Relaxed structures: In0.4375Ga0.5625P/GaAs0.9375P0.0625 on GaAs0.9375P0.0625(001)

Each layer is strained to the substrate's lattice, and an alloy is one quasirandom cell.

Bulk In0.4375Ga0.5625P, strained in its (001) plane (9 Ga, 7 In and 16 P atoms), relaxed in r2SCAN+rVV10:
32
Lattice="7.9733 0 0 0 7.9733 0 0 0 11.2447" pbc="T T T"
Ga 4.024 4.018 0.766
In 7.936 4.024 0.754
Ga 4.026 7.935 0.773
In 7.939 7.933 0.753
P 2.098 4.094 2.11
P 2.088 7.864 2.135
P 5.89 -0.001 2.247
P 5.873 3.985 2.224
In 2.041 2.008 3.541
Ga 2.046 5.963 3.529
Ga 5.932 5.964 3.541
Ga 5.925 2.009 3.555
P 0.002 5.893 4.784
P 7.864 2.09 4.894
P 3.989 5.978 4.916
P 4.092 1.99 5.026
Ga 4.014 4.02 6.273
Ga 7.931 4.029 6.255
Ga 4.024 7.936 6.279
In 7.937 7.942 6.274
P 1.996 3.989 7.523
P 2.104 0.002 7.614
P 5.96 4.096 7.642
P 5.868 7.869 7.731
In 2.06 2.018 9.109
In 5.922 2.016 9.113
In 2.051 5.958 9.106
Ga 5.924 5.963 9.109
P 7.867 5.978 10.42
P 0.006 1.993 10.539
P 4.097 5.964 10.631
P 3.992 2 10.75

A superlattice of the two layers (23 As, 38 Ga, 10 In and 25 P atoms), relaxed in r2SCAN:
96
Lattice="7.9733 0 0 0 7.9733 0 0 0 33.7753" pbc="T T T"
Ga 4.002 4.004 0.724
In 7.949 3.996 0.734
In 7.95 7.963 0.741
Ga 4.002 7.957 0.767
P 2.099 4.074 2.103
P 2.081 7.888 2.142
P 5.886 0.008 2.217
P 5.865 3.984 2.178
Ga 5.92 2.015 3.532
Ga 2.045 5.963 3.508
Ga 5.929 5.965 3.51
In 2.039 2.013 3.56
P 7.97 5.894 4.763
P 7.852 2.092 4.886
P 3.991 5.979 4.895
P 4.1 1.992 5.021
Ga 7.929 4.032 6.239
Ga 4.016 4.024 6.261
Ga 4.027 7.934 6.268
In 7.936 7.941 6.264
P 1.997 3.992 7.509
P 2.107 0.003 7.605
P 5.961 4.098 7.63
P 5.867 7.87 7.725
In 2.067 2.023 9.101
In 5.923 2.021 9.105
In 2.055 5.957 9.099
Ga 5.924 5.96 9.097
P 7.867 5.975 10.404
P 0.009 1.996 10.528
P 4.102 5.957 10.624
P 3.996 2.01 10.752
Ga 4.031 4.024 12.032
In 7.936 4.028 11.989
Ga 4.031 7.932 12.001
In 7.936 7.93 11.979
P 2.09 7.851 13.347
P 2.085 4.105 13.363
P 5.895 3.989 13.491
P 5.889 7.968 13.475
In 2.027 1.988 14.741
Ga 5.937 1.989 14.799
Ga 2.035 5.982 14.781
Ga 5.946 5.982 14.801
P 7.886 1.987 16.144
P 0.006 5.982 16.08
P 4.067 1.99 16.226
P 3.987 5.98 16.16
Ga 7.958 3.998 17.431
Ga 7.957 7.958 17.441
Ga 4.002 4 17.493
Ga 4.002 7.957 17.494
As 1.979 0.001 18.866
As 1.978 3.983 18.863
As 5.997 4.002 18.896
As 5.995 7.954 18.9
Ga 1.982 1.993 20.289
Ga 5.992 1.993 20.293
Ga 1.985 5.978 20.281
Ga 5.989 5.977 20.319
As 0.002 1.992 21.728
As 3.986 1.993 21.695
As 0.009 5.978 21.719
As 3.978 5.978 21.703
Ga 3.984 0 23.116
Ga 0.003 3.995 23.138
Ga 3.984 3.984 23.117
Ga 0.003 7.962 23.139
As 2 3.994 24.545
As 5.974 3.996 24.541
As 2 7.964 24.546
As 5.974 7.962 24.542
Ga 1.99 1.993 25.939
Ga 5.984 1.993 25.938
Ga 2.034 5.978 25.981
Ga 5.939 5.978 25.98
As 3.985 1.993 27.333
P 3.986 5.978 27.336
As 0.002 1.994 27.366
As 0.001 5.978 27.37
Ga 3.984 4.029 28.699
Ga 3.984 7.929 28.695
Ga 0.002 0 28.787
Ga 0.002 3.985 28.793
As 5.942 0 30.148
As 2.033 3.993 30.169
As 5.94 3.986 30.155
As 2.031 7.966 30.162
Ga 2.05 1.989 31.582
Ga 5.922 1.989 31.577
Ga 2.04 5.983 31.593
Ga 5.936 5.983 31.556
As 7.972 1.99 32.888
As 7.957 5.982 32.878
As 3.987 1.984 33.097
As 4.01 5.991 33.065
